Relaxed structures from a DFT study of randomly placed Si atoms on Ti sites in TiSi2 (Cmcm); 3.0 per 100 lattice sites, or 9% of the Ti sites

They can include metastable forms, forms that only their symmetry keeps from distorting, and reference structures, such as a clean host or a free molecule. Many lattices were held, and may come from another functional. Learned potentials proposed many of the starting structures, and made any amorphous part.

A periodic cell (138 Si and 60 Ti atoms), relaxed in PBEsol with the lattice free:
198
Lattice="1.7721 -6.6961 -10.6714 14.1838 0.0043 3.5556 -0.005 -13.3942 7.1151" pbc="T T T"
Ti 1.785 -8.005 -9.809
Si 1.827 -10.01 -8.026
Si 3.615 -7.581 -8.004
Si 7.102 -7.481 -8.015
Si 10.608 -7.489 -8.002
Si 1.797 -5.8 -7.938
Si 1.688 -12.556 -6.257
Ti 1.774 -8.07 -6.253
Ti 12.38 -8.038 -6.256
Si 5.341 -12.633 -6.167
Si 3.567 -10.059 -6.225
Si 7.104 -10.039 -6.228
Si 10.619 -10.037 -6.231
Ti 5.355 -8.059 -6.226
Ti 8.86 -8.054 -6.229
Si 7.106 -5.887 -6.223
Si 10.635 -5.88 -6.232
Si 3.573 -5.838 -6.239
Si 14.221 -11.78 -4.823
Si 8.871 -14.182 -4.456
Ti 3.545 -12.028 -4.474
Ti 7.133 -12.003 -4.452
Si 1.776 -10.049 -4.456
Si 5.34 -10.043 -4.458
Si 8.871 -10.026 -4.45
Si 12.378 -10.02 -4.47
Si 3.572 -7.491 -4.473
Si 10.637 -7.504 -4.451
Si 14.127 -7.521 -4.482
Ti 8.874 -5.318 -4.451
Si 3.568 -16.612 -4.43
Si 5.179 -14.325 -4.377
Si 1.902 -14.219 -4.419
Ti 10.629 -12.009 -4.441
Si 7.103 -7.494 -4.444
Ti 1.801 -5.364 -4.396
Ti 5.345 -5.327 -4.434
Ti 12.378 -5.307 -4.439
Si 3.563 -3.346 -4.446
Si 1.781 -16.826 -2.658
Si 5.32 -16.664 -2.683
Si 8.868 -16.74 -2.673
Si 12.396 -16.73 -2.669
Ti 7.107 -14.758 -2.695
Ti 10.614 -14.761 -2.672
Ti 14.2 -14.786 -2.668
Si 5.328 -12.625 -2.726
Si 8.878 -12.585 -2.672
Si 12.528 -12.529 -2.739
Si 14.183 -10.127 -2.686
Si 3.568 -10.042 -2.716
Si 7.101 -10.037 -2.686
Si 10.637 -10.049 -2.665
Ti 1.788 -8.057 -2.717
Ti 8.867 -8.057 -2.672
Ti 12.411 -8.085 -2.68
Ti 5.328 -8.046 -2.68
Si 7.107 -5.877 -2.675
Si 10.629 -5.9 -2.666
Si 14.186 -5.866 -2.676
Si 5.333 -3.353 -2.677
Si 8.866 -3.353 -2.676
Si 3.543 -19.246 -2.637
Si 1.789 -12.626 -2.605
Si 3.583 -5.954 -2.638
Si 1.828 -3.338 -2.647
Si 2.962 -14.634 -1.882
Si 5.288 -14.258 -0.972
Ti 5.361 -18.698 -0.907
Ti 8.857 -18.709 -0.891
Ti 12.395 -18.715 -0.9
Si 3.534 -16.855 -0.891
Si 7.105 -16.723 -0.906
Si 10.634 -16.727 -0.899
Si 14.172 -16.709 -0.9
Si 8.859 -14.195 -0.898
Si 12.417 -14.146 -0.923
Ti 3.622 -11.969 -0.935
Ti 7.103 -12.017 -0.925
Ti 10.646 -12.026 -0.899
Si 1.815 -9.955 -0.931
Si 5.347 -10.022 -0.927
Si 8.865 -10.042 -0.904
Si 12.416 -10.045 -0.89
Si 7.095 -7.485 -0.908
Si 10.639 -7.512 -0.89
Si 14.179 -7.519 -0.914
Ti 12.382 -5.35 -0.868
Ti 1.792 -5.304 -0.918
Ti 5.344 -5.31 -0.892
Ti 8.863 -5.32 -0.891
Si 3.58 -3.333 -0.887
Si 7.095 -3.339 -0.9
Si 10.627 -3.335 -0.884
Ti 14.186 -12.026 -0.85
Si 3.44 -7.58 -0.825
Si 14.193 -3.562 -0.727
Si 1.009 -14.503 -0.323
Ti 3.528 -14.803 0.837
Si 1.922 -12.613 0.776
Si 5.35 -12.625 0.838
Si 14.219 -19.143 0.926
Si 1.77 -16.865 0.877
Si 5.336 -16.749 0.887
Si 8.861 -16.736 0.878
Si 12.392 -16.733 0.872
Ti 7.092 -14.758 0.876
Ti 14.199 -14.775 0.889
Ti 10.634 -14.747 0.869
Si 8.852 -12.577 0.859
Si 12.393 -12.618 0.91
Si 3.607 -10.063 0.871
Si 7.093 -10.055 0.865
Si 10.627 -10.038 0.863
Si 14.187 -10.033 0.874
Ti 5.356 -8.061 0.855
Ti 8.85 -8.061 0.868
Ti 12.408 -8.046 0.881
Si 14.169 -5.979 0.922
Si 3.552 -5.874 0.857
Si 7.092 -5.886 0.883
Si 10.621 -5.883 0.887
Si 8.849 -3.352 0.884
Si 1.798 -3.328 0.872
Si 5.332 -3.343 0.884
Si 12.367 -3.329 0.916
Ti 3.575 -1.355 0.867
Ti 7.092 -1.363 0.884
Ti 10.578 -1.38 0.914
Si 1.859 -8.239 1.396
Si 14.19 -16.83 2.637
Si 5.325 -14.204 2.647
Si 8.855 -14.187 2.642
Ti 10.581 -12.001 2.627
Si 8.849 -10.028 2.646
Si 12.363 -10.027 2.642
Si 10.616 -7.496 2.643
Si 14.202 -3.312 2.646
Si 12.398 -0.65 2.631
Si 7.096 -16.731 2.657
Si 10.621 -16.718 2.652
Si 12.449 -14.271 2.689
Si 1.854 -14.11 2.681
Ti 3.637 -12.036 2.658
Ti 7.089 -12.02 2.65
Ti 14.172 -11.964 2.674
Si 1.797 -10.25 2.731
Si 5.344 -10.022 2.659
Si 14.306 -7.595 2.728
Si 7.094 -7.494 2.664
Si 3.662 -7.423 2.681
Ti 1.814 -5.29 2.693
Ti 5.326 -5.307 2.664
Ti 8.853 -5.32 2.663
Ti 12.391 -5.293 2.687
Si 3.562 -3.328 2.662
Si 7.091 -3.331 2.664
Si 10.602 -3.337 2.668
Si 14.18 -9.86 4.321
Si 12.407 -3.194 4.345
Ti 3.584 -14.763 4.449
Ti 7.101 -14.766 4.434
Ti 10.603 -14.765 4.431
Si 5.34 -12.595 4.446
Si 8.847 -12.592 4.428
Si 12.279 -12.611 4.382
Si 1.731 -12.483 4.39
Si 3.591 -10.061 4.445
Si 10.607 -10.051 4.429
Si 7.096 -10.046 4.439
Ti 1.789 -8.114 4.354
Ti 8.858 -8.067 4.438
Ti 12.358 -8.072 4.392
Si 7.099 -5.885 4.436
Si 14.241 -5.916 4.409
Si 12.367 -16.768 4.459
Ti 5.339 -8.059 4.459
Si 10.607 -5.923 4.452
Si 14.02 -14.986 5.197
Si 14.183 -11.901 5.593
Si 5.339 -14.189 6.222
Si 8.846 -14.19 6.221
Si 1.799 -14.119 6.197
Ti 0.03 -11.98 6.217
Ti 3.562 -12.014 6.226
Ti 7.103 -12.019 6.216
Ti 10.577 -12.001 6.232
Si 12.382 -10.061 6.187
Si 5.335 -10.041 6.228
Si 8.855 -10.023 6.222
Si 10.641 -7.516 6.244
Si 14.118 -7.426 6.199
Si 12.237 -14.052 6.327
Si 12.516 -12.365 7.936
Ti 14.177 -14.749 7.978
Si 5.329 -12.565 7.987
Si 8.85 -12.589 8.01
Si 14.182 -10.11 7.994

A periodic cell (138 Si and 60 Ti atoms), relaxed in PBEsol with the lattice free:
198
Lattice="-8.8497 6.7016 7.1282 3.5399 13.3893 -3.5507 -10.6074 -0.0078 -10.6698" pbc="T T T"
Ti -7.042 11.986 -13.306
Si -8.831 12.585 -11.55
Ti -8.876 8.062 -11.545
Si -7.118 10.056 -11.526
Si -5.299 12.58 -11.526
Si -10.616 3.334 -9.76
Ti -8.865 5.316 -9.776
Si -10.641 7.498 -9.77
Si -8.891 10.048 -9.762
Ti -10.64 12.036 -9.782
Ti -7.076 12.003 -9.756
Ti -3.537 12.009 -9.757
Si -8.857 14.17 -9.756
Si -5.309 14.199 -9.758
Si -10.622 16.738 -9.756
Si -7.09 7.532 -9.738
Si -5.31 10.019 -9.628
Ti -10.628 1.352 -7.988
Si -12.383 3.35 -7.976
Si -8.859 3.34 -7.986
Si -7.168 5.816 -7.98
Si -10.63 5.893 -7.984
Si -5.304 7.598 -8.025
Ti -12.388 8.07 -7.969
Ti -8.917 8.07 -7.99
Si -7.15 10.011 -7.976
Si -3.479 10.005 -7.977
Si -14.154 10.073 -7.966
Si -10.645 10.076 -7.978
Si -8.855 12.532 -7.99
Si -1.788 12.536 -7.978
Si -5.305 12.584 -7.979
Si -12.384 12.673 -7.985
Ti -10.636 14.731 -7.997
Ti -7.079 14.731 -7.983
Ti -14.149 14.773 -7.996
Si -12.398 16.749 -7.988
Si -8.854 16.659 -8.03
Si -7.112 7.576 -6.268
Si -3.507 7.556 -6.276
Si -5.32 9.943 -6.271
Si -10.611 3.337 -6.21
Si -7.094 3.338 -6.212
Ti -15.935 5.321 -6.22
Ti -12.387 5.318 -6.2
Ti -8.873 5.322 -6.19
Ti -5.314 5.338 -6.224
Si -14.164 7.509 -6.203
Si -10.636 7.488 -6.191
Si -8.894 10.041 -6.193
Si -1.741 10.026 -6.19
Si -15.925 10.051 -6.194
Si -12.398 10.056 -6.184
Ti -14.164 12.029 -6.208
Ti -10.63 12.026 -6.201
Ti -7.073 11.979 -6.205
Ti -3.57 11.965 -6.187
Ti 0.011 11.993 -6.216
Si -1.809 14.094 -6.183
Si -8.855 14.152 -6.217
Si -5.305 14.196 -6.196
Si -14.146 16.656 -6.166
Si -10.673 16.671 -6.211
Si -7.05 16.708 -6.208
Ti -12.396 18.701 -6.183
Si -12.476 14.244 -6.14
Si -15.825 14.256 -6.125
Si -5.305 7.968 -4.705
Si -5.334 3.352 -4.456
Ti -7.075 1.355 -4.426
Si -8.843 3.349 -4.429
Si -17.689 5.861 -4.423
Si -14.165 5.924 -4.412
Si -10.659 5.908 -4.384
Si -7.117 5.928 -4.439
Si -3.524 5.933 -4.435
Ti -15.937 8.074 -4.411
Ti -12.394 8.102 -4.431
Ti -8.881 8.077 -4.408
Ti -1.742 8.057 -4.418
Si -7.115 10.036 -4.414
Si -3.519 10.022 -4.407
Si 0.011 10.036 -4.421
Si -17.696 10.054 -4.418
Si -14.166 10.068 -4.404
Si -10.631 10.065 -4.411
Si -1.809 12.501 -4.376
Si 1.79 12.524 -4.414
Si -15.927 12.61 -4.411
Si -12.397 12.597 -4.415
Si -8.836 12.55 -4.428
Si -5.326 12.597 -4.416
Ti -10.583 14.759 -4.431
Ti -7.081 14.752 -4.438
Ti -3.514 14.762 -4.395
Si -12.345 16.775 -4.398
Si -8.845 16.764 -4.412
Si -14.131 14.956 -4.162
Si -1.067 14.461 -3.204
Si -3.549 3.527 -2.757
Si -12.456 5.077 -2.8
Si -7.093 3.348 -2.656
Ti -1.757 5.347 -2.654
Ti -5.339 5.36 -2.671
Si 0.006 7.512 -2.654
Si -6.989 7.604 -2.711
Si -3.648 7.617 -2.716
Si -5.326 9.944 -2.653
Si 1.777 10.028 -2.655
Si -8.823 14.173 -2.657
Si 1.711 14.194 -2.693
Ti -8.855 5.324 -2.647
Si -17.697 7.483 -2.637
Si -14.147 7.524 -2.625
Si -10.637 7.523 -2.624
Si -15.935 10.042 -2.636
Si -12.389 10.049 -2.632
Si -8.855 10.043 -2.634
Si -1.778 10.031 -2.641
Ti -14.166 12.022 -2.602
Ti -10.606 12.022 -2.648
Ti -7.07 12.004 -2.635
Ti -3.6 11.959 -2.642
Ti 0.008 11.997 -2.637
Si -12.363 14.218 -2.607
Si -5.302 14.198 -2.598
Si -10.59 16.732 -2.628
Si -7.083 16.725 -2.64
Ti -8.851 18.717 -2.614
Si -3.021 14.627 -1.692
Si -3.309 1.544 -1.527
Si -8.858 3.354 -0.884
Si -5.321 3.405 -0.909
Si -1.753 3.406 -0.878
Si -14.089 5.87 -0.901
Si -10.706 5.859 -0.921
Si -0.007 5.902 -0.877
Si -7.092 5.953 -0.895
Si -3.548 5.981 -0.902
Ti -15.936 8.076 -0.855
Ti -8.839 8.068 -0.861
Ti -1.781 8.061 -0.876
Si -10.607 10.044 -0.852
Si -14.162 10.055 -0.854
Si -0.023 10.062 -0.875
Si -12.309 12.495 -0.853
Si -8.835 12.578 -0.859
Si -1.805 12.64 -0.941
Ti -10.547 14.756 -0.862
Ti -7.081 14.755 -0.856
Ti -0.009 14.782 -0.874
Si -5.296 16.669 -0.868
Ti -12.387 8.092 -0.824
Ti -5.315 8.077 -0.821
Si -7.078 10.054 -0.842
Si -3.55 10.054 -0.843
Si -5.31 12.571 -0.828
Si -8.832 16.745 -0.848
Si -5.184 14.282 0.815
Si -1.902 14.254 0.818
Si -7.088 3.415 0.863
Si -3.538 3.374 0.917
Ti -8.846 5.32 0.899
Ti -5.315 5.342 0.899
Ti -1.783 5.336 0.906
Si -10.607 7.445 0.917
Si -14.162 7.459 0.924
Si -7.081 7.517 0.912
Si -3.535 7.52 0.926
Si -12.383 10.043 0.926
Si -8.835 10.047 0.914
Si -5.315 10.064 0.926
Si -1.788 10.058 0.905
Ti -10.604 12.023 0.941
Ti -7.093 12.022 0.932
Ti -3.544 12.024 0.943
Si -8.822 14.183 0.931
Si -7.073 16.723 0.929
Si -3.55 16.655 0.887
Ti -5.286 18.686 0.908
Si -5.309 3.369 2.688
Si -10.598 5.767 2.658
Si -7.085 5.918 2.681
Si -3.554 5.895 2.69
Ti -12.374 8.078 2.732
Ti -8.819 8.079 2.669
Ti -5.316 8.08 2.688
Si -10.591 10.048 2.683
Si -7.074 10.068 2.703
Si -8.837 12.587 2.71
Si -5.324 12.702 2.688
Ti -7.064 14.752 2.698
Si -5.302 16.744 2.7
Si -10.451 7.347 4.385
Si -7.075 7.505 4.476
Si -8.844 10.052 4.472
Ti -7.084 12.028 4.479
Ti -8.855 8.073 6.264

A periodic cell (138 Si and 60 Ti atoms), relaxed in PBEsol with the lattice free:
198
Lattice="10.6194 -0.0067 7.1187 -3.5322 -13.3925 3.5608 8.8512 -6.6994 -10.6741" pbc="T T T"
Ti 8.838 -8.082 -9.78
Ti 7.083 -12.029 -7.995
Si 8.881 -10.065 -8.019
Si 10.611 -7.594 -8.024
Si 7.075 -7.493 -7.993
Si 5.207 -12.638 -6.261
Si 8.965 -12.65 -6.278
Si 7.061 -9.936 -6.337
Si 10.581 -5.946 -6.292
Si 5.278 -16.729 -6.185
Si 10.65 -10.062 -6.233
Ti 5.292 -8.056 -6.227
Ti 8.844 -8.091 -6.197
Ti 12.41 -8.086 -6.233
Si 7.05 -5.854 -6.228
Si 7.191 -19.264 -6.125
Si 7.031 -14.943 -5.69
Si 7.074 -11.94 -4.998
Ti 5.269 -18.742 -4.454
Si 8.847 -10.209 -4.509
Si 5.269 -10.057 -4.466
Si 12.413 -10.046 -4.454
Si 7.086 -16.945 -4.354
Si 3.517 -16.729 -4.427
Si 10.706 -16.726 -4.44
Si 8.938 -14.169 -4.423
Si 12.42 -14.217 -4.432
Si 5.207 -14.132 -4.373
Ti 3.494 -12.014 -4.431
Ti 10.685 -12.043 -4.436
Ti 14.167 -12.026 -4.439
Si 15.944 -10.057 -4.433
Si 3.531 -7.506 -4.446
Si 10.647 -7.502 -4.423
Si 14.172 -7.541 -4.411
Si 7.039 -7.427 -4.443
Ti 5.291 -5.301 -4.427
Ti 8.822 -5.294 -4.45
Si 9.04 -18.733 -4.195
Si 8.827 -8.27 -3
Si 1.752 -16.743 -2.652
Si 5.258 -16.742 -2.652
Si 8.881 -16.686 -2.66
Ti 7.078 -14.786 -2.693
Ti 14.187 -14.758 -2.662
Si 12.399 -12.601 -2.654
Si 8.771 -12.515 -2.733
Si 5.413 -12.444 -2.722
Si 7.038 -10.165 -2.698
Si 3.53 -10.065 -2.657
Si 10.667 -10.07 -2.674
Si 14.161 -10.066 -2.678
Si 17.707 -10.071 -2.652
Ti 5.298 -8.093 -2.664
Ti 15.943 -8.084 -2.659
Si 3.533 -5.894 -2.665
Si 10.701 -5.851 -2.707
Si 17.694 -5.905 -2.664
Si 14.05 -5.837 -2.736
Si 5.299 -3.331 -2.652
Si 10.682 -19.314 -2.587
Si 12.435 -16.764 -2.644
Ti 3.484 -14.773 -2.637
Ti 10.66 -14.802 -2.639
Si 15.92 -12.682 -2.646
Ti 12.414 -8.091 -2.639
Si 7.073 -5.859 -2.644
Si 8.678 -18.563 -1.112
Si 7.177 -7.562 -0.95
Si 10.521 -7.544 -0.961
Ti 12.428 -18.726 -0.859
Si 10.67 -16.762 -0.857
Si 3.523 -16.718 -0.867
Si 7.012 -16.67 -0.887
Si 14.172 -16.728 -0.877
Si 1.754 -14.191 -0.861
Si 12.404 -14.22 -0.882
Si 5.301 -14.127 -0.928
Si 8.865 -14.141 -0.916
Ti 3.544 -12.029 -0.879
Ti 7.099 -12 -0.873
Ti 10.616 -12.026 -0.896
Ti 14.137 -12.023 -0.897
Si 15.896 -10.052 -0.908
Si 1.78 -10.036 -0.874
Si 5.301 -10.026 -0.873
Si 8.862 -9.967 -0.883
Si 12.398 -10.035 -0.895
Si 3.552 -7.495 -0.879
Si 14.164 -7.448 -0.905
Ti 1.785 -5.316 -0.88
Ti 5.3 -5.307 -0.893
Ti 8.855 -5.326 -0.885
Ti 12.394 -5.314 -0.852
Ti 15.911 -5.337 -0.892
Si 3.542 -3.331 -0.871
Si 7.078 -3.335 -0.884
Si 10.62 -3.342 -0.887
Si 16.02 -14.302 -0.825
Si 8.853 -16.797 0.882
Si 12.401 -16.754 0.909
Si 5.304 -16.732 0.902
Ti 10.625 -14.769 0.893
Ti 14.129 -14.775 0.902
Ti -0.003 -14.738 0.917
Ti 3.542 -14.745 0.895
Ti 7.086 -14.748 0.874
Si 1.772 -12.571 0.898
Si 5.311 -12.587 0.897
Si 8.868 -12.591 0.903
Si 12.375 -12.595 0.887
Si 10.639 -10.052 0.887
Si 14.14 -10.054 0.881
Si 0.014 -10.039 0.891
Si 3.542 -10.048 0.896
Si 7.073 -10.038 0.895
Ti 5.324 -8.053 0.892
Ti 8.855 -8.078 0.933
Ti 12.387 -8.053 0.882
Ti 1.777 -8.049 0.883
Si 0.03 -5.992 0.921
Si 3.561 -5.882 0.886
Si 7.078 -5.929 0.859
Si 10.623 -5.95 0.874
Si 14.159 -5.894 0.905
Si 1.785 -3.351 0.888
Si 5.323 -3.351 0.894
Si 8.856 -3.362 0.89
Si 12.385 -3.345 0.896
Ti 3.553 -1.377 0.884
Si 8.857 -10.128 2.617
Ti 8.857 -5.305 2.647
Si 10.618 -16.734 2.682
Si 1.784 -14.16 2.688
Si 5.323 -14.208 2.666
Si 8.856 -14.23 2.67
Si 12.37 -14.197 2.682
Si -1.769 -14.138 2.702
Ti -0.001 -11.99 2.66
Ti 3.546 -12.034 2.673
Ti 7.081 -12.043 2.668
Ti 10.634 -12.037 2.684
Si -1.753 -9.954 2.681
Si 1.786 -10.031 2.663
Si 5.314 -10.042 2.661
Si 12.392 -10.03 2.67
Si -0.084 -7.642 2.744
Si 3.554 -7.502 2.655
Si 7.074 -7.451 2.693
Si 10.633 -7.475 2.705
Ti 1.826 -5.313 2.651
Ti 5.327 -5.318 2.667
Ti 12.392 -5.312 2.673
Si 3.565 -3.343 2.672
Si 7.093 -3.337 2.668
Si 10.624 -3.337 2.679
Si 14.145 -3.333 2.686
Si 5.344 -0.827 2.665
Si 8.831 -8.276 4.222
Ti 3.561 -14.764 4.446
Si 5.322 -12.599 4.447
Si 3.569 -10.076 4.443
Si 7.046 -10.088 4.447
Ti 1.828 -8.092 4.442
Si 3.574 -5.908 4.445
Ti 7.088 -14.76 4.46
Ti 10.614 -14.762 4.471
Si 8.856 -12.62 4.452
Si 12.383 -12.598 4.474
Si 1.709 -12.54 4.497
Si 0.042 -10.113 4.5
Si 10.66 -10.072 4.458
Ti 5.308 -8.081 4.454
Ti 12.411 -8.074 4.469
Si 10.618 -5.861 4.467
Si 7.103 -5.848 4.466
Si 5.336 -3.36 4.452
Si 8.861 -3.353 4.46
Si 12.39 -3.347 4.468
Ti 7.097 -1.381 4.462
Ti 10.625 -1.366 4.466
Si 5.326 -14.199 6.24
Ti 3.583 -12.037 6.231
Ti 7.089 -12.025 6.224
Ti 10.615 -12.02 6.239
Si 5.324 -10.037 6.243
Si 8.852 -10.005 6.235
Si 7.17 -7.526 6.167
Si 10.545 -7.532 6.171
Si 10.626 -3.349 6.245
Si 8.855 -0.813 6.238
Si 8.851 -14.193 6.252
Ti 8.863 -5.327 6.273
Si 5.346 -12.587 8.028
Si 8.846 -12.556 8.019
Si 7.091 -10.056 8.019
Ti 8.855 -8.078 8.012
Ti 7.108 -11.999 9.833

A periodic cell (138 Si and 60 Ti atoms), relaxed in PBEsol with the lattice free:
198
Lattice="10.6295 -0.006 7.1139 -3.5401 -13.3844 3.5638 8.8612 -6.6892 -10.6698" pbc="T T T"
Ti 8.85 -8.061 -9.773
Ti 7.088 -12.021 -7.994
Si 8.884 -10.052 -8.004
Si 10.556 -7.584 -7.984
Si 7.077 -7.488 -7.982
Si 5.205 -12.635 -6.261
Si 8.964 -12.637 -6.269
Si 7.065 -9.939 -6.319
Ti 12.432 -8.08 -6.252
Si 5.27 -16.713 -6.171
Si 10.653 -10.055 -6.216
Ti 5.296 -8.055 -6.217
Ti 8.846 -8.084 -6.154
Si 7.052 -5.857 -6.21
Si 10.594 -5.841 -6.242
Si 7.142 -19.218 -6.135
Si 7.032 -14.963 -5.68
Si 7.062 -11.955 -4.989
Si 8.84 -10.213 -4.486
Si 5.273 -10.058 -4.452
Si 10.735 -7.409 -4.451
Ti 5.258 -18.724 -4.432
Si 10.702 -16.757 -4.44
Si 3.514 -16.709 -4.411
Si 8.937 -14.166 -4.424
Si 12.429 -14.207 -4.431
Si 5.212 -14.124 -4.366
Ti 3.493 -12.009 -4.424
Ti 10.689 -12.035 -4.432
Ti 14.178 -12.018 -4.437
Si 12.426 -10.036 -4.45
Si 3.536 -7.497 -4.441
Si 14.183 -7.489 -4.438
Si 7.028 -7.434 -4.423
Ti 5.293 -5.29 -4.415
Ti 8.813 -5.29 -4.425
Si 8.879 -19.225 -4.311
Si 7.12 -16.971 -4.347
Si 8.927 -8.193 -3.094
Si 8.907 -16.712 -2.724
Ti 7.086 -14.784 -2.684
Ti 14.202 -14.74 -2.663
Si 15.937 -12.687 -2.656
Si 12.409 -12.583 -2.656
Si 8.773 -12.518 -2.728
Si 5.426 -12.429 -2.72
Si 3.53 -10.06 -2.651
Si 7.062 -10.123 -2.682
Si 10.675 -10.062 -2.671
Si 14.18 -10.055 -2.679
Si 17.723 -10.061 -2.652
Ti 5.292 -8.086 -2.654
Ti 15.955 -8.069 -2.663
Si 3.533 -5.88 -2.659
Si 17.704 -5.891 -2.66
Si 10.724 -5.808 -2.701
Si 14.074 -5.842 -2.716
Si 10.658 -19.234 -2.644
Si 1.749 -16.725 -2.639
Si 5.261 -16.724 -2.641
Si 12.45 -16.738 -2.65
Ti 3.48 -14.755 -2.626
Ti 10.667 -14.777 -2.648
Ti 12.433 -8.084 -2.638
Si 7.067 -5.866 -2.625
Si 5.301 -3.318 -2.641
Si 8.833 -18.46 -1.078
Si 7.209 -7.599 -0.969
Si 10.524 -7.534 -0.973
Ti 12.43 -18.705 -0.859
Si 3.522 -16.699 -0.855
Si 7.027 -16.674 -0.883
Si 10.692 -16.697 -0.863
Si 14.179 -16.706 -0.875
Si 1.748 -14.179 -0.852
Si 12.413 -14.198 -0.885
Si 5.302 -14.119 -0.921
Si 8.871 -14.144 -0.914
Ti 3.545 -12.024 -0.876
Ti 7.105 -11.994 -0.871
Ti 10.621 -12.019 -0.897
Ti 14.15 -12.016 -0.902
Si 1.778 -10.032 -0.871
Si 5.304 -10.026 -0.873
Si 8.872 -9.95 -0.886
Si 12.412 -10.03 -0.898
Si 15.914 -10.046 -0.907
Si 3.548 -7.484 -0.876
Si 14.182 -7.454 -0.9
Ti 1.787 -5.304 -0.871
Ti 5.294 -5.295 -0.885
Ti 8.859 -5.319 -0.885
Ti 15.929 -5.328 -0.882
Si 3.543 -3.312 -0.859
Si 7.083 -3.328 -0.88
Si 10.628 -3.331 -0.882
Si 16.037 -14.298 -0.825
Ti 12.408 -5.304 -0.846
Si 7.084 -5.932 0.842
Si 8.857 -16.776 0.896
Si 5.305 -16.715 0.906
Si 12.405 -16.741 0.914
Ti 10.632 -14.751 0.901
Ti 14.135 -14.757 0.906
Ti -0.008 -14.717 0.933
Ti 3.535 -14.724 0.911
Ti 7.089 -14.735 0.878
Si 1.768 -12.556 0.903
Si 5.313 -12.571 0.9
Si 8.874 -12.58 0.903
Si 12.383 -12.579 0.887
Si 14.156 -10.053 0.884
Si 0.003 -10.036 0.892
Si 3.543 -10.041 0.897
Si 7.081 -10.036 0.895
Si 10.651 -10.048 0.885
Ti 8.867 -8.072 0.94
Ti 1.771 -8.043 0.882
Ti 5.32 -8.05 0.882
Ti 12.407 -8.05 0.872
Si 0.027 -6 0.912
Si 3.56 -5.878 0.893
Si 10.631 -5.932 0.864
Si 14.176 -5.885 0.907
Si 8.865 -3.359 0.89
Si 1.781 -3.342 0.897
Si 5.327 -3.341 0.898
Si 12.397 -3.333 0.899
Ti 3.548 -1.345 0.925
Si 8.867 -10.123 2.622
Ti 8.865 -5.311 2.65
Si 10.627 -16.715 2.692
Si 5.326 -14.19 2.668
Si 8.859 -14.215 2.673
Si 12.377 -14.181 2.687
Si -1.772 -14.126 2.711
Si 1.771 -14.116 2.719
Ti -0.01 -11.974 2.66
Ti 3.546 -12.018 2.674
Ti 7.088 -12.028 2.671
Ti 10.639 -12.025 2.688
Si 1.781 -10.016 2.661
Si 5.317 -10.032 2.663
Si 12.404 -10.023 2.67
Si -1.758 -9.94 2.691
Si -0.086 -7.634 2.744
Si 3.55 -7.502 2.654
Si 10.699 -7.455 2.678
Si 7.034 -7.446 2.668
Ti 1.82 -5.31 2.652
Ti 5.334 -5.314 2.665
Ti 12.401 -5.303 2.672
Si 3.563 -3.345 2.678
Si 7.106 -3.337 2.669
Si 10.633 -3.33 2.681
Si 14.158 -3.32 2.691
Si 5.408 -0.855 2.662
Si 8.86 -8.153 4.079
Ti 3.568 -14.748 4.445
Si 5.325 -12.579 4.447
Si 3.574 -10.057 4.444
Si 7.066 -10.053 4.445
Ti 1.825 -8.085 4.448
Si 3.573 -5.902 4.443
Ti 7.09 -14.745 4.464
Ti 10.619 -14.744 4.477
Si 8.859 -12.609 4.456
Si 12.39 -12.581 4.478
Si 1.713 -12.453 4.52
Si 0.047 -10.132 4.519
Si 10.662 -10.048 4.459
Ti 5.308 -8.069 4.455
Ti 12.427 -8.067 4.472
Si 7.105 -5.858 4.469
Si 10.635 -5.856 4.472
Si 5.344 -3.363 4.455
Si 8.872 -3.353 4.46
Si 12.401 -3.337 4.471
Ti 7.113 -1.38 4.467
Ti 10.636 -1.359 4.468
Si 7.201 -7.561 6.146
Si 5.331 -14.183 6.243
Ti 3.593 -12.024 6.234
Ti 7.091 -12.011 6.22
Ti 10.618 -12.007 6.236
Si 5.331 -10.027 6.238
Si 8.857 -9.973 6.216
Si 10.534 -7.556 6.151
Si 7.097 -3.357 6.237
Si 10.636 -3.344 6.246
Si 8.863 -0.805 6.238
Si 8.854 -14.179 6.258
Ti 8.872 -5.327 6.267
Si 5.345 -12.573 8.031
Si 8.843 -12.536 8.021
Si 7.097 -10.053 8.018
Ti 8.863 -8.074 8.011
Ti 7.1 -11.984 9.83
